Relaxed point defects in CdCs2Se2 (Ibam)

Each is one defect in a periodic cell, named by the atoms that it adds and removes. Nearby atoms may have rearranged, and its site needn't be the most stable one. Unless it was free, the lattice is the bulk crystal's, which may come from another functional.

Se in place of one Cs atom (Cd10Cs19Se21, charge -2, atomic moments summing to 0.6 μB), loosely relaxed in r2SCAN+rVV10:
50
Lattice="-3.7716 7.2249 10.4119 3.7716 7.2249 -10.4119 -11.3148 7.2249 -3.4706" pbc="T T T"
Cd -7.617 14.229 -12.161
Se -6.091 12.923 -10.416
Cd -7.418 14.561 -8.732
Se -8.794 13.008 -7.082
Se 2.386 8.688 -7.033
Cs -1.143 9.471 -6.951
Cs -9.968 16.519 -6.982
Cs -5.085 12.415 -6.941
Se -6.187 16.032 -6.874
Se -5.15 8.828 -6.841
Cs -9.003 9.473 -6.725
Cd -3.728 7.282 -5.116
Cd -7.633 14.334 -5.111
Cs -2.527 12.257 -3.555
Se -5.37 5.905 -3.518
Se -9.86 8.275 -3.525
Cs -6.567 9.627 -3.514
Se -10.057 11.203 -3.535
Cs -8.776 19.404 -3.513
Se -2.256 8.707 -3.393
Se -5.906 13.155 -3.434
Se -8.975 15.909 -3.42
Cs -5.019 16.665 -3.399
Cs -0.886 5.185 -2.882
Cd -3.983 7.408 -1.785
Cd -7.596 14.361 -1.732
Cs -12.14 12.403 -0.706
Cs -9.004 9.536 -0.315
Cs -2.123 2.281 -0.072
Cs -6.333 5.146 -0.022
Se -2.764 5.807 -0.04
Se -5.39 8.864 -0.005
Cs -1.197 9.161 0.009
Se -1.477 12.777 -0.04
Se -6.078 15.99 0.003
Cs -5.026 12.441 0.063
Cs -10.047 16.539 0.107
Se -8.796 13.042 0.215
Cd -3.952 7.362 1.735
Cd -7.418 14.597 1.859
Se -13.669 12.847 3.344
Se -2.322 8.693 3.423
Cs -10.088 12.467 3.444
Se -5.362 5.861 3.455
Cs -6.399 9.454 3.526
Cs -2.538 12.302 3.57
Se -6.013 13.083 3.593
Cd -3.712 7.168 5.12
Se -5.154 8.645 6.906
Cd -3.831 6.986 8.578

Se in place of one Cd atom (Cd9Cs20Se21, charge +2), relaxed in r2SCAN+rVV10:
50
Lattice="-3.7716 7.2249 10.4119 3.7716 7.2249 -10.4119 -11.3148 7.2249 -3.4706" pbc="T T T"
Se -7.539 14.454 -12.151
Se -6.212 13.022 -10.54
Cd -7.55 14.452 -8.598
Se 2.443 8.662 -7.062
Se -5.18 8.718 -6.953
Cs -8.74 9.33 -6.987
Cs -1.29 9.352 -6.958
Se -8.967 12.959 -6.981
Se -6.124 15.929 -6.979
Cs -5.003 12.318 -6.905
Cd -3.767 7.226 -5.21
Cd -7.542 14.445 -5.21
Cs -8.683 19.476 -3.553
Cs -1.284 5.123 -3.458
Se -5.178 5.748 -3.465
Se -2.357 8.719 -3.464
Cs -6.242 9.347 -3.459
Cs -2.542 12.317 -3.518
Cs -10.072 12.365 -3.479
Se -6.12 12.969 -3.497
Se -8.986 15.907 -3.498
Cs -5.029 16.567 -3.51
Se -9.967 8.647 -3.355
Cs 1.197 9.332 -3.423
Cd -7.531 14.452 -1.755
Cd -3.763 7.227 -1.728
Cs -2.612 2.19 -0.086
Cs -6.259 5.109 0.002
Se -2.341 5.754 0.022
Se -5.176 8.713 0.016
Cs -1.269 9.301 0.025
Cs -5.046 12.337 -0.01
Cs -12.553 12.372 0.003
Se -8.968 12.981 -0.026
Se -6.13 15.938 -0.023
Cs -10.041 16.53 -0.029
Cs -8.694 9.419 0.081
Se -1.323 13.007 0.111
Cd -7.543 14.454 1.722
Cd -3.779 7.227 1.75
Se -5.194 5.747 3.49
Se -2.326 8.686 3.493
Cs -6.275 9.349 3.506
Cs -10.022 12.347 3.452
Cs -2.618 12.257 3.54
Se -13.651 12.96 3.499
Se -6.123 12.978 3.457
Cd -3.77 7.219 5.204
Se -5.179 8.704 6.978
Cd -3.766 7.211 8.594

Se in place of one Cd atom (Cd9Cs20Se21, charge +1, atomic moments summing to 0.6 μB), relaxed in r2SCAN+rVV10:
50
Lattice="-3.7716 7.2249 10.4119 3.7716 7.2249 -10.4119 -11.3148 7.2249 -3.4706" pbc="T T T"
Se -7.311 14.761 -12.013
Se -8.756 16.011 -10.517
Se -6.213 12.791 -10.298
Cd -7.466 14.37 -8.582
Se -5.206 8.686 -6.956
Cs -1.22 9.309 -6.956
Cs -8.825 9.43 -7.031
Cs -4.963 12.287 -6.891
Se -9.08 13.074 -6.948
Se -6.109 15.925 -6.947
Cs -10.043 16.644 -6.861
Cd -3.773 7.23 -5.209
Cd -7.54 14.45 -5.193
Cs -1.29 5.076 -3.489
Se -5.252 5.764 -3.485
Se -2.331 8.683 -3.467
Se -10.164 8.85 -3.472
Cs -6.354 9.309 -3.473
Cs -2.57 12.287 -3.513
Cs -10.109 12.459 -3.468
Se -6.14 12.936 -3.497
Se -8.922 15.958 -3.455
Cs -5.04 16.587 -3.478
Cs -8.879 19.559 -3.417
Cd -3.785 7.196 -1.75
Cd -7.503 14.424 -1.728
Cs -2.568 2.048 -0.067
Se -1.365 12.879 -0.078
Cs -6.333 5.073 -0.005
Se -2.384 5.692 -0.002
Se -5.208 8.678 -0.02
Cs -1.263 9.288 0.005
Cs -4.978 12.306 -0.005
Cs -12.521 12.443 -0.017
Se -8.931 12.931 -0.014
Se -6.097 15.902 0.008
Cs -10.069 16.464 -0.016
Cs -8.672 9.377 0.118
Cd -3.803 7.193 1.713
Cd -7.523 14.422 1.738
Se -2.394 8.73 3.442
Cs -2.428 12.364 3.358
Se -5.168 5.7 3.479
Cs -6.259 9.359 3.475
Cs -10.022 12.318 3.479
Se -6.071 12.984 3.476
Se -13.564 13.056 3.468
Cd -3.774 7.218 5.182
Se -5.217 8.683 6.919
Cd -3.855 7.142 8.584

Cs in place of one Se atom (Cd10Cs21Se19, charge +1), loosely relaxed in r2SCAN+rVV10:
50
Lattice="-3.7716 7.2249 10.4119 3.7716 7.2249 -10.4119 -11.3148 7.2249 -3.4706" pbc="T T T"
Cd -7.287 14.597 -12.435
Se -6.079 12.949 -10.547
Se -8.741 15.94 -10.511
Cs 1.082 9.148 -10.354
Cd -7.466 14.331 -8.758
Cs -9.678 16.839 -7.189
Cs -8.719 9.266 -7.074
Se -8.911 12.84 -7.013
Se -5.188 8.596 -6.917
Cs -1.192 9.193 -6.922
Cs -4.956 12.212 -6.94
Se -6.069 15.759 -6.915
Cd -3.753 7.101 -5.216
Cd -7.518 14.282 -5.214
Cs -1.499 4.644 -3.763
Se -5.152 5.579 -3.471
Se -6.164 12.757 -3.465
Se -8.849 15.873 -3.477
Se -2.401 8.601 -3.428
Cs -6.161 9.147 -3.432
Cs -4.997 16.359 -3.433
Cs -8.756 19.369 -3.431
Cs -9.701 11.447 -3.256
Cs -2.434 12.281 -3.309
Cd -3.759 7.003 -1.684
Cd -7.572 14.286 -1.741
Cs 0.052 7.082 -1.629
Cs -6.305 4.956 0.049
Se -5.191 8.498 0.045
Cs -5.119 12.193 0.017
Cs -12.531 12.342 0.049
Se -8.992 12.827 -0.011
Se -6.202 15.811 -0.014
Cs -10.053 16.515 -0.047
Se -2.4 5.501 0.084
Se -1.571 12.969 0.062
Cs -8.699 9.217 0.213
Cs -1.669 9.589 0.252
Cd -7.588 14.356 1.729
Cd -3.795 7.026 1.827
Cs -2.467 12.393 3.431
Se -6.148 12.851 3.428
Se -2.433 8.622 3.54
Cs -10 12.21 3.507
Se -5.134 5.582 3.623
Cs -6.218 9.169 3.566
Se -13.529 13.074 3.696
Cd -3.738 7.099 5.366
Se -5.133 8.527 7.141
Cd -3.516 7.41 9.067

Cs in place of one Se atom (Cd10Cs21Se19, charge +3), relaxed in r2SCAN+rVV10:
50
Lattice="-3.7716 7.2249 10.4119 3.7716 7.2249 -10.4119 -11.3148 7.2249 -3.4706" pbc="T T T"
Cd -7.821 13.883 -11.903
Se -5.906 13.068 -10.465
Cs 0.747 9.03 -10.437
Cd -7.491 14.508 -8.732
Se 2.529 8.737 -7.2
Cs -8.584 9.447 -7.151
Cs -1.294 9.301 -6.956
Cs -4.988 12.322 -7.038
Se -8.986 13.087 -7.04
Se -5.988 15.902 -7.032
Se -5.136 8.694 -6.901
Cd -7.455 14.511 -5.315
Cd -3.723 7.174 -5.205
Cs -10.35 13.296 -3.703
Cs 1.28 9.448 -3.573
Cs -2.747 12.171 -3.644
Se -6.226 12.909 -3.566
Se -8.752 16.165 -3.602
Cs -1.347 5.075 -3.505
Cs -4.957 16.56 -3.541
Se -5.13 5.726 -3.434
Se -2.254 8.592 -3.412
Cs -5.977 9.339 -3.408
Cs -8.603 19.565 -3.433
Cs -10.777 9.762 -3.274
Cd -7.549 14.463 -1.843
Cd -3.668 7.092 -1.662
Se -9.037 12.947 -0.196
Cs -9.985 16.63 -0.096
Cs -1.296 9.356 0.033
Cs -5.199 12.26 -0.041
Se -1.542 12.907 -0.014
Se -6.336 15.947 -0.016
Cs -6.178 5.07 0.074
Se -2.419 5.426 0.082
Se -5.034 8.627 0.064
Cs -12.536 12.312 0.123
Cs -8.544 9.391 0.228
Cd -7.682 14.388 1.682
Cd -3.687 7.097 1.804
Se -6.222 12.892 3.389
Se -2.255 8.648 3.481
Cs -9.932 12.251 3.501
Cs -6.156 9.258 3.566
Se -13.375 13.094 3.578
Se -5.1 5.737 3.652
Cs -2.803 12.189 3.665
Cd -3.639 7.248 5.287
Se -4.899 8.784 7.225
Cd -3.98 6.707 8.471

Cs in place of one Se atom (Cd10Cs21Se19, charge +2, atomic moments summing to 0.4 μB), loosely relaxed in r2SCAN+rVV10:
50
Lattice="-3.7716 7.2249 10.4119 3.7716 7.2249 -10.4119 -11.3148 7.2249 -3.4706" pbc="T T T"
Cd -7.458 14.376 -12.273
Se -6.022 12.941 -10.541
Se -8.713 15.962 -10.537
Cs 1.072 9.203 -10.35
Cd -7.443 14.341 -8.76
Cs -9.668 16.838 -7.199
Cs -8.703 9.29 -7.05
Cs -4.944 12.216 -6.963
Se -8.885 12.848 -7.05
Se -5.178 8.612 -6.919
Cs -1.208 9.198 -6.924
Se -6.056 15.761 -6.93
Cd -3.753 7.121 -5.217
Cd -7.518 14.291 -5.232
Cs -1.596 4.644 -3.738
Se -5.143 5.605 -3.459
Se -6.179 12.77 -3.474
Se -8.868 15.864 -3.495
Cs -5.018 16.373 -3.455
Se -2.397 8.622 -3.427
Cs -6.119 9.174 -3.428
Cs -2.551 12.252 -3.4
Cs -8.666 19.341 -3.421
Cs -9.711 11.533 -3.214
Cd -3.752 7.036 -1.673
Cs 0.061 7.076 -1.694
Cd -7.558 14.32 -1.747
Cs -5.143 12.196 0.018
Se -8.969 12.848 -0.012
Se -6.176 15.819 -0.021
Cs -10.044 16.499 -0.046
Cs -6.248 4.954 0.07
Se -2.374 5.548 0.098
Se -5.171 8.522 0.066
Cs -12.511 12.367 0.054
Se -1.576 12.975 0.068
Cs -8.668 9.234 0.219
Cs -1.628 9.557 0.264
Cd -7.574 14.379 1.728
Cd -3.786 7.048 1.845
Se -6.16 12.853 3.43
Cs -9.951 12.206 3.495
Cs -2.563 12.348 3.507
Se -5.109 5.588 3.646
Se -2.417 8.637 3.561
Cs -6.22 9.174 3.561
Se -13.475 13.083 3.7
Cd -3.719 7.11 5.361
Se -5.136 8.526 7.151
Cd -3.711 7.134 8.909

Cs in place of one Cd atom (Cd9Cs21Se20, charge -1), relaxed in r2SCAN+rVV10:
50
Lattice="-3.7716 7.2249 10.4119 3.7716 7.2249 -10.4119 -11.3148 7.2249 -3.4706" pbc="T T T"
Cs -7.538 14.441 -12.149
Se -6.008 12.763 -9.847
Cd -7.567 14.487 -8.493
Cs -8.66 9.475 -7.227
Se -5.132 8.663 -6.955
Cs -1.276 9.355 -6.88
Cs 1.27 5.189 -6.784
Se -9.082 13.065 -6.761
Se -6.057 15.95 -6.77
Cs -4.97 12.304 -6.678
Se 2.183 8.923 -6.414
Cd -3.768 7.154 -5.21
Cd -7.566 14.502 -5.107
Se -9.716 8.922 -4.002
Cs -2.562 12.304 -3.741
Cs -8.808 19.638 -3.637
Se -5.244 5.692 -3.503
Se -2.402 8.661 -3.464
Cs -6.26 9.353 -3.537
Cs -1.247 5.08 -3.419
Cs -10.053 12.366 -3.389
Se -6.152 12.974 -3.392
Cs -5.013 16.557 -3.412
Se -8.928 16.01 -3.332
Cs 1.126 9.475 -3.19
Cd -3.835 7.17 -1.763
Cd -7.52 14.45 -1.657
Se -1.529 12.764 -0.569
Cs -2.474 2.059 -0.114
Se -2.375 5.696 -0.05
Se -5.3 8.635 -0.062
Cs -6.33 5.019 0.019
Cs -1.274 9.293 -0.037
Cs -4.983 12.24 -0.025
Se -8.934 12.923 0.043
Cs -10.035 16.52 0.028
Cs -8.836 9.286 0.11
Se -6.009 15.861 0.055
Cd -3.789 7.225 1.649
Cd -7.473 14.398 1.755
Se -2.381 8.786 3.323
Se -13.542 13.064 3.285
Cs -1.253 5.142 3.384
Se -5.154 5.749 3.387
Cs -6.291 9.331 3.404
Cs -10.058 12.307 3.411
Se -6.064 12.918 3.494
Cd -3.739 7.278 5.1
Se -5.25 8.725 6.765
Cd -3.741 7.265 8.489

Cd in place of one Se atom (Cd11Cs20Se19, charge +2), relaxed in r2SCAN+rVV10:
50
Lattice="-3.7716 7.2249 10.4119 3.7716 7.2249 -10.4119 -11.3148 7.2249 -3.4706" pbc="T T T"
Cd -7.757 14.153 -11.93
Se -5.986 13.05 -10.437
Cd -7.519 14.486 -8.672
Cs -8.67 9.398 -7.114
Se 2.449 8.774 -7.036
Cs -5.007 12.362 -6.992
Se -8.968 13.01 -6.997
Se -5.152 8.744 -6.937
Cs -1.27 9.344 -6.948
Se -6.1 15.949 -6.95
Cd -3.778 7.216 -5.202
Cd -7.526 14.472 -5.242
Cs -2.667 12.248 -3.629
Se -5.253 5.791 -3.461
Cd -10.041 8.66 -3.463
Se -2.35 8.691 -3.45
Cs -6.109 9.406 -3.45
Cs 1.235 9.374 -3.504
Cs -10.095 12.52 -3.502
Se -6.143 12.981 -3.508
Se -9.006 15.903 -3.515
Cs -4.99 16.588 -3.5
Cs -8.753 19.381 -3.468
Cs -1.286 5.168 -3.436
Cd -7.53 14.47 -1.764
Cd -3.78 7.198 -1.714
Cs -2.677 2.094 -0.002
Cs -6.224 5.103 0.034
Se -2.367 5.701 0.016
Se -5.165 8.712 0.024
Cs -1.287 9.315 -0.004
Cs -5.066 12.338 -0.01
Cs -12.523 12.381 -0.008
Se -8.96 12.988 -0.047
Se -1.402 12.959 -0.009
Se -6.147 15.947 -0.024
Cs -10.016 16.594 -0.04
Cs -8.702 9.413 0.184
Cd -3.76 7.216 1.745
Cd -7.564 14.465 1.719
Se -5.155 5.766 3.538
Se -2.303 8.707 3.458
Cs -6.251 9.334 3.507
Cs -9.986 12.334 3.462
Se -13.507 13.045 3.499
Se -6.166 12.96 3.46
Cs -2.713 12.253 3.615
Cd -3.709 7.253 5.196
Se -5.051 8.788 7.029
Cd -3.966 6.93 8.456

Cd in place of one Se atom (Cd11Cs20Se19, charge -2), relaxed in r2SCAN+rVV10:
50
Lattice="-3.7716 7.2249 10.4119 3.7716 7.2249 -10.4119 -11.3148 7.2249 -3.4706" pbc="T T T"
Cd -7.417 14.762 -12.173
Cs 1.196 9.138 -10.407
Se -6.18 12.859 -10.215
Cd -7.614 14.468 -8.671
Cs -8.706 9.349 -7.169
Se -5.134 8.694 -6.935
Cs -1.356 9.366 -6.9
Se -6.181 15.996 -6.915
Cs -5.065 12.366 -6.85
Se -8.957 12.981 -6.826
Se 2.052 8.633 -6.737
Cd -3.774 7.117 -5.215
Cd -7.552 14.528 -5.161
Cs -1.15 5.012 -3.51
Se -5.329 5.77 -3.507
Se -2.284 8.554 -3.483
Cd -9.361 8.87 -3.478
Cs -5.775 9.641 -3.481
Cs -5.045 16.666 -3.458
Cs -9.072 19.699 -3.474
Cs 1.215 9.357 -3.372
Cs -2.379 12.338 -3.433
Cs -10.048 12.371 -3.43
Se -6.02 13.164 -3.424
Se -8.997 15.988 -3.403
Cd -3.768 7.085 -1.775
Cd -7.537 14.505 -1.692
Cs -6.414 5.119 -0.061
Se -2.369 5.576 -0.06
Se -5.116 8.647 -0.048
Cs -1.304 9.3 -0.041
Cs -5.048 12.301 -0.001
Se -1.53 12.85 -0.038
Se -8.991 12.978 0.002
Cs -10.068 16.555 0.01
Se -6.137 15.954 0.055
Cs -8.657 9.311 0.177
Cd -3.755 7.113 1.679
Cd -7.539 14.406 1.747
Se -13.709 12.898 3.309
Cs -1.268 4.961 3.411
Se -5.25 5.72 3.387
Se -2.323 8.62 3.368
Cs -6.332 9.283 3.37
Cs -2.427 12.314 3.386
Cs -10.183 12.389 3.474
Se -6.122 12.892 3.454
Cd -3.795 7.222 5.158
Se -5.397 8.692 6.685
Cd -3.661 7.551 8.705

Cd in place of one Se atom (Cd11Cs20Se19, charge +1, atomic moments summing to 0.4 μB), relaxed in r2SCAN+rVV10:
50
Lattice="-3.7716 7.2249 10.4119 3.7716 7.2249 -10.4119 -11.3148 7.2249 -3.4706" pbc="T T T"
Cd -7.58 14.372 -11.875
Se -6.098 12.924 -10.273
Cd -7.572 14.434 -8.577
Cs -8.667 9.373 -7.218
Se -5.163 8.716 -6.955
Se 2.266 8.669 -6.851
Cs -1.309 9.356 -6.929
Cs -4.998 12.344 -6.889
Se -8.999 12.955 -6.866
Se -6.145 15.945 -6.89
Cd -3.784 7.201 -5.215
Cd -7.537 14.454 -5.173
Cs -1.284 5.113 -3.463
Se -5.295 5.806 -3.483
Se -2.378 8.704 -3.477
Cs -6.133 9.432 -3.479
Cs -2.508 12.335 -3.541
Se -6.083 13.005 -3.453
Cs -5.044 16.625 -3.483
Cs -8.855 19.448 -3.493
Cd -9.937 8.656 -3.426
Cs 1.204 9.324 -3.426
Cs -10.083 12.462 -3.444
Se -9.008 15.907 -3.449
Cd -3.785 7.196 -1.751
Cd -7.513 14.46 -1.724
Cs -12.543 12.297 -0.069
Cs -2.597 2.063 -0.009
Cs -6.288 5.099 -0.017
Se -2.351 5.701 -0.044
Se -5.159 8.73 -0.024
Cs -1.306 9.395 -0.033
Cs -4.954 12.371 0.007
Se -8.944 12.955 -0.02
Se -1.191 13.128 -0.03
Se -6.11 15.932 0.007
Cs -10.019 16.536 -0.032
Cs -8.706 9.358 0.262
Cd -3.764 7.2 1.681
Cd -7.54 14.437 1.73
Se -13.625 12.947 3.339
Se -5.2 5.744 3.413
Se -2.311 8.69 3.38
Cs -6.291 9.331 3.434
Cs -10.055 12.349 3.455
Se -6.14 12.944 3.468
Cs -2.609 12.294 3.579
Cd -3.754 7.228 5.095
Se -5.241 8.717 6.809
Cd -3.731 7.266 8.402

Cd in place of one Se atom (Cd11Cs20Se19, charge -1, atomic moments summing to 0.4 μB), relaxed in r2SCAN+rVV10:
50
Lattice="-3.7716 7.2249 10.4119 3.7716 7.2249 -10.4119 -11.3148 7.2249 -3.4706" pbc="T T T"
Cd -7.434 14.676 -11.992
Se -6.201 12.866 -10.23
Cd -7.608 14.45 -8.612
Cs -8.676 9.364 -7.214
Se -5.141 8.694 -6.947
Cs -1.339 9.367 -6.913
Cs -5.041 12.353 -6.856
Se -6.172 15.974 -6.899
Se -8.969 12.956 -6.816
Se 2.084 8.594 -6.748
Cd -3.772 7.14 -5.216
Cd -7.542 14.493 -5.15
Cs -1.181 5.029 -3.5
Se -5.333 5.796 -3.497
Se -2.33 8.621 -3.487
Cd -9.706 8.824 -3.458
Cs -5.995 9.521 -3.49
Cs -5.053 16.654 -3.459
Cs -9.038 19.639 -3.478
Cs 1.209 9.323 -3.376
Cs -2.406 12.33 -3.44
Cs -10.056 12.417 -3.427
Se -6.03 13.089 -3.426
Se -8.985 15.965 -3.41
Cd -3.773 7.134 -1.773
Cd -7.517 14.478 -1.699
Cs -6.386 5.113 -0.052
Se -2.354 5.635 -0.067
Cs -2.497 1.968 -0.004
Se -5.113 8.706 -0.045
Cs -1.304 9.372 -0.038
Cs -4.936 12.37 0.004
Se -8.971 12.969 0
Se -1.345 13.017 -0.013
Se -6.103 15.935 0.041
Cs -10.035 16.539 -0.007
Cs -8.65 9.342 0.227
Cd -3.755 7.147 1.668
Cd -7.526 14.406 1.742
Se -13.731 12.881 3.301
Cs -1.259 4.965 3.399
Se -5.244 5.727 3.365
Se -2.31 8.632 3.368
Cs -6.32 9.3 3.388
Cs -2.455 12.299 3.421
Cs -10.168 12.38 3.471
Se -6.112 12.905 3.464
Cd -3.792 7.209 5.11
Se -5.383 8.655 6.701
Cd -3.649 7.483 8.521

Cd in place of one Se atom (Cd11Cs20Se19, charge -3, atomic moments summing to 0.2 μB), relaxed in r2SCAN+rVV10:
50
Lattice="-3.7716 7.2249 10.4119 3.7716 7.2249 -10.4119 -11.3148 7.2249 -3.4706" pbc="T T T"
Cd -7.436 14.722 -12.18
Se -6.162 12.823 -10.156
Cd -7.603 14.474 -8.66
Cs -8.826 9.389 -7.09
Se -5.164 8.694 -6.939
Cs -1.343 9.404 -6.886
Se -6.147 16.011 -6.924
Cs -5.077 12.342 -6.827
Se -8.928 13.001 -6.798
Se 1.989 8.575 -6.684
Cd -3.78 7.135 -5.214
Cd -7.494 14.546 -5.145
Cs -1.135 5.023 -3.466
Se -5.304 5.743 -3.519
Se -2.327 8.598 -3.48
Cd -9.617 9.087 -3.483
Cs -5.996 9.584 -3.502
Cs -4.965 16.657 -3.459
Cs -2.364 12.353 -3.43
Cs -10.147 12.705 -3.403
Se -5.958 13.171 -3.412
Se -8.881 16.07 -3.384
Cs -9.028 19.671 -3.377
Cs 1.199 9.29 -3.326
Cd -3.814 7.131 -1.783
Cd -7.478 14.518 -1.679
Cs -2.43 1.879 -0.095
Cs -6.408 5.115 -0.068
Se -2.46 5.572 -0.086
Se -5.151 8.678 -0.042
Cs -1.268 9.268 -0.047
Cs -5.052 12.3 0.012
Se -1.574 12.739 -0.007
Se -8.954 13.003 0.017
Cs -10.055 16.544 0.036
Cs -8.716 9.306 0.063
Se -6.078 15.958 0.081
Cd -3.775 7.127 1.672
Cd -7.513 14.423 1.763
Cs -1.226 4.854 3.308
Se -2.269 8.568 3.349
Cs -6.33 9.305 3.346
Se -5.311 5.748 3.357
Cs -2.397 12.285 3.418
Cs -10.219 12.418 3.474
Se -6.094 12.918 3.477
Cd -3.773 7.167 5.118
Se -2.411 5.507 6.639
Se -5.302 8.709 6.642
Cd -3.537 7.373 8.701

Cd in place of one Cs atom (Cd11Cs19Se20, charge +1), loosely relaxed in r2SCAN+rVV10:
50
Lattice="-3.7716 7.2249 10.4119 3.7716 7.2249 -10.4119 -11.3148 7.2249 -3.4706" pbc="T T T"
Cd -7.545 14.464 -12.133
Se -6.148 12.963 -10.385
Cd -7.565 14.436 -8.635
Cs -1.243 9.279 -7.009
Cs -4.926 12.322 -6.969
Cs -10.032 16.585 -7.001
Se -5.204 8.694 -6.877
Se 2.345 8.687 -6.919
Se -9.09 12.99 -6.921
Cs -8.823 9.411 -6.839
Se -6.193 15.891 -6.832
Cd -3.753 7.213 -5.189
Cd -7.552 14.226 -5.198
Cs -1.251 5.001 -3.571
Cd -10.944 13.905 -3.562
Se -9.89 8.685 -3.456
Se -2.256 8.688 -3.487
Cs -6.347 9.375 -3.467
Cs -2.452 12.329 -3.539
Se -9.219 15.719 -3.472
Cs -8.779 19.548 -3.464
Se -5.082 5.672 -3.386
Se -6.031 12.975 -3.445
Cs -4.971 16.467 -3.443
Cd -3.711 7.289 -1.8
Cd -7.585 14.251 -1.723
Cs -8.855 9.394 -0.054
Se -6.24 15.944 -0.088
Cs -2.449 2.205 -0.007
Cs -6.351 5.151 -0.006
Se -1.972 5.824 -0.026
Se -5.111 8.647 -0.01
Cs -1.527 9.741 -0.013
Cs -5.061 12.353 0.045
Se -9.055 12.974 0.035
Se -1.543 13.142 -0.008
Cs -12.523 12.255 0.062
Cs -10.062 16.576 0.089
Cd -7.595 14.471 1.732
Cd -3.676 7.291 1.764
Se -5.028 5.681 3.367
Se -6.163 12.959 3.437
Se -2.268 8.725 3.465
Cs -6.333 9.298 3.455
Cs -10.039 12.313 3.518
Cs -2.547 12.368 3.496
Se -13.649 12.959 3.499
Cd -3.686 7.214 5.184
Se -5.186 8.655 6.871
Cd -3.755 7.253 8.668
